Relaxed structures: LiCu2BiS4

Biaxial strain was applied to LiCu2BiS4 in the (001) plane. Positive strain is tensile. Indices refer to the conventional cell of the ordered crystal (I-42m). The atoms and the rest of the lattice relaxed, so that the only stress is the imposed one.

LiCu2BiS4 (I-42m), -1.5% biaxial strain in the (001) plane, relaxed in r2SCAN:
{"group": "I-42m", "cell": {"a": 5.421, "c": 11.25}, "sites": [["Bi", "2a", 0, 0, 0], ["Cu", "4d", 0, 0.5, 0.25], ["Li", "2b", 0, 0, 0.5], ["S", "8i", 0.2347, 0.2347, 0.6416]]}

LiCu2BiS4 (I-42m), -1.5% biaxial strain in the (001) plane, relaxed in PBEsol:
{"group": "I-42m", "cell": {"a": 5.363, "c": 11.206}, "sites": [["Bi", "2a", 0, 0, 0], ["Cu", "4d", 0, 0.5, 0.25], ["Li", "2b", 0, 0, 0.5], ["S", "8i", 0.2315, 0.2315, 0.643]]}

LiCu2BiS4 (I-42m), -1.5% biaxial strain in the (001) plane, relaxed in r2SCAN+SOC:
{"group": "I-42m", "cell": {"a": 5.413, "c": 11.271}, "sites": [["Bi", "2a", 0, 0, 0], ["Cu", "4d", 0, 0.5, 0.25], ["Li", "2b", 0, 0, 0.5], ["S", "8i", 0.2345, 0.2345, 0.6419]]}

LiCu2BiS4 (I-42m), -1.5% biaxial strain in the (001) plane, relaxed in HSE06:
{"group": "I-42m", "cell": {"a": 5.48, "c": 11.073}, "sites": [["Bi", "2a", 0, 0, 0], ["Cu", "4d", 0, 0.5, 0.25], ["Li", "2b", 0, 0, 0.5], ["S", "8i", 0.2441, 0.2441, 0.6364]]}

LiCu2BiS4 (I-42m), -0.75% biaxial strain in the (001) plane, relaxed in r2SCAN:
{"group": "I-42m", "cell": {"a": 5.462, "c": 11.145}, "sites": [["Bi", "2a", 0, 0, 0], ["Cu", "4d", 0, 0.5, 0.25], ["Li", "2b", 0, 0, 0.5], ["S", "8i", 0.2356, 0.2356, 0.6419]]}

LiCu2BiS4 (I-42m), -0.75% biaxial strain in the (001) plane, relaxed in PBEsol:
{"group": "I-42m", "cell": {"a": 5.404, "c": 11.099}, "sites": [["Bi", "2a", 0, 0, 0], ["Cu", "4d", 0, 0.5, 0.25], ["Li", "2b", 0, 0, 0.5], ["S", "8i", 0.2325, 0.2325, 0.6434]]}

LiCu2BiS4 (I-42m), -0.75% biaxial strain in the (001) plane, relaxed in r2SCAN+SOC:
{"group": "I-42m", "cell": {"a": 5.454, "c": 11.167}, "sites": [["Bi", "2a", 0, 0, 0], ["Cu", "4d", 0, 0.5, 0.25], ["Li", "2b", 0, 0, 0.5], ["S", "8i", 0.2354, 0.2354, 0.6422]]}

LiCu2BiS4 (I-42m), -0.75% biaxial strain in the (001) plane, relaxed in HSE06:
{"group": "I-42m", "cell": {"a": 5.522, "c": 10.979}, "sites": [["Bi", "2a", 0, 0, 0], ["Cu", "4d", 0, 0.5, 0.25], ["Li", "2b", 0, 0, 0.5], ["S", "8i", 0.2451, 0.2451, 0.6368]]}

LiCu2BiS4 (I-42m), +0.75% biaxial strain in the (001) plane, relaxed in r2SCAN:
{"group": "I-42m", "cell": {"a": 5.545, "c": 10.934}, "sites": [["Bi", "2a", 0, 0, 0], ["Cu", "4d", 0, 0.5, 0.25], ["Li", "2b", 0, 0, 0.5], ["S", "8i", 0.2373, 0.2373, 0.6428]]}

LiCu2BiS4 (I-42m), +0.75% biaxial strain in the (001) plane, relaxed in PBEsol:
{"group": "I-42m", "cell": {"a": 5.486, "c": 10.884}, "sites": [["Bi", "2a", 0, 0, 0], ["Cu", "4d", 0, 0.5, 0.25], ["Li", "2b", 0, 0, 0.5], ["S", "8i", 0.2343, 0.2343, 0.6443]]}

LiCu2BiS4 (I-42m), +0.75% biaxial strain in the (001) plane, relaxed in r2SCAN+SOC:
{"group": "I-42m", "cell": {"a": 5.536, "c": 10.96}, "sites": [["Bi", "2a", 0, 0, 0], ["Cu", "4d", 0, 0.5, 0.25], ["Li", "2b", 0, 0, 0.5], ["S", "8i", 0.2372, 0.2372, 0.6431]]}

LiCu2BiS4 (I-42m), +0.75% biaxial strain in the (001) plane, relaxed in HSE06:
{"group": "I-42m", "cell": {"a": 5.605, "c": 10.792}, "sites": [["Bi", "2a", 0, 0, 0], ["Cu", "4d", 0, 0.5, 0.25], ["Li", "2b", 0, 0, 0.5], ["S", "8i", 0.2471, 0.2471, 0.6377]]}

LiCu2BiS4 (I-42m), +1.5% biaxial strain in the (001) plane, relaxed in r2SCAN:
{"group": "I-42m", "cell": {"a": 5.586, "c": 10.827}, "sites": [["Bi", "2a", 0, 0, 0], ["Cu", "4d", 0, 0.5, 0.25], ["Li", "2b", 0, 0, 0.5], ["S", "8i", 0.238, 0.238, 0.6433]]}

LiCu2BiS4 (I-42m), +1.5% biaxial strain in the (001) plane, relaxed in PBEsol:
{"group": "I-42m", "cell": {"a": 5.526, "c": 10.775}, "sites": [["Bi", "2a", 0, 0, 0], ["Cu", "4d", 0, 0.5, 0.25], ["Li", "2b", 0, 0, 0.5], ["S", "8i", 0.2351, 0.2351, 0.6448]]}

LiCu2BiS4 (I-42m), +1.5% biaxial strain in the (001) plane, relaxed in r2SCAN+SOC:
{"group": "I-42m", "cell": {"a": 5.577, "c": 10.855}, "sites": [["Bi", "2a", 0, 0, 0], ["Cu", "4d", 0, 0.5, 0.25], ["Li", "2b", 0, 0, 0.5], ["S", "8i", 0.238, 0.238, 0.6435]]}

LiCu2BiS4 (I-42m), +1.5% biaxial strain in the (001) plane, relaxed in HSE06:
{"group": "I-42m", "cell": {"a": 5.647, "c": 10.698}, "sites": [["Bi", "2a", 0, 0, 0], ["Cu", "4d", 0, 0.5, 0.25], ["Li", "2b", 0, 0, 0.5], ["S", "8i", 0.2481, 0.2481, 0.6381]]}

LiCu2BiS4 (I-42m), +1.5% biaxial strain in the (001) plane, other dimensions held, relaxed in r2SCAN:
{"group": "I-42m", "cell": {"a": 5.586, "c": 11.04}, "sites": [["Bi", "2a", 0, 0, 0], ["Cu", "4d", 0, 0.5, 0.25], ["Li", "2b", 0, 0, 0.5], ["S", "8i", 0.2392, 0.2392, 0.6433]]}

LiCu2BiS4 (I-42m), +1.5% biaxial strain in the (001) plane, other dimensions held, relaxed in PBEsol:
{"group": "I-42m", "cell": {"a": 5.526, "c": 10.991}, "sites": [["Bi", "2a", 0, 0, 0], ["Cu", "4d", 0, 0.5, 0.25], ["Li", "2b", 0, 0, 0.5], ["S", "8i", 0.2364, 0.2364, 0.6449]]}

LiCu2BiS4 (I-42m), +1.5% biaxial strain in the (001) plane, other dimensions held, relaxed in r2SCAN+SOC:
{"group": "I-42m", "cell": {"a": 5.577, "c": 11.063}, "sites": [["Bi", "2a", 0, 0, 0], ["Cu", "4d", 0, 0.5, 0.25], ["Li", "2b", 0, 0, 0.5], ["S", "8i", 0.2391, 0.2391, 0.6435]]}

LiCu2BiS4 (I-42m), +1.5% biaxial strain in the (001) plane, other dimensions held, relaxed in HSE06:
{"group": "I-42m", "cell": {"a": 5.647, "c": 10.889}, "sites": [["Bi", "2a", 0, 0, 0], ["Cu", "4d", 0, 0.5, 0.25], ["Li", "2b", 0, 0, 0.5], ["S", "8i", 0.249, 0.249, 0.6379]]}
